Relaxed crystal structures

TlAcTe2 (P4/mmm), relaxed in r2SCAN+rVV10:
{"group": "P4/mmm", "cell": {"a": 4.111, "c": 8.163}, "sites": [["Ac", "1a", 0, 0, 0], ["Tl", "1b", 0, 0, 0.5], ["Te", "2h", 0.5, 0.5, 0.2332]]}

TlAcTe2 (I41/amd), relaxed in r2SCAN+rVV10:
{"group": "I4_1/amd", "origin": 1, "cell": {"a": 6.731, "c": 13.705}, "sites": [["Ac", "4a", 0, 0, 0], ["Tl", "4b", 0, 0, 0.5], ["Te", "8e", 0, 0, 0.2413]]}

TlAcTe2 (P63/mmc), relaxed in r2SCAN+rVV10:
{"group": "P6_3/mmc", "cell": {"a": 4.749, "c": 16.403}, "sites": [["Ac", "2a", 0, 0, 0], ["Tl", "2d", "1/3", "2/3", 0.75], ["Te", "4f", "1/3", "2/3", 0.1149]]}
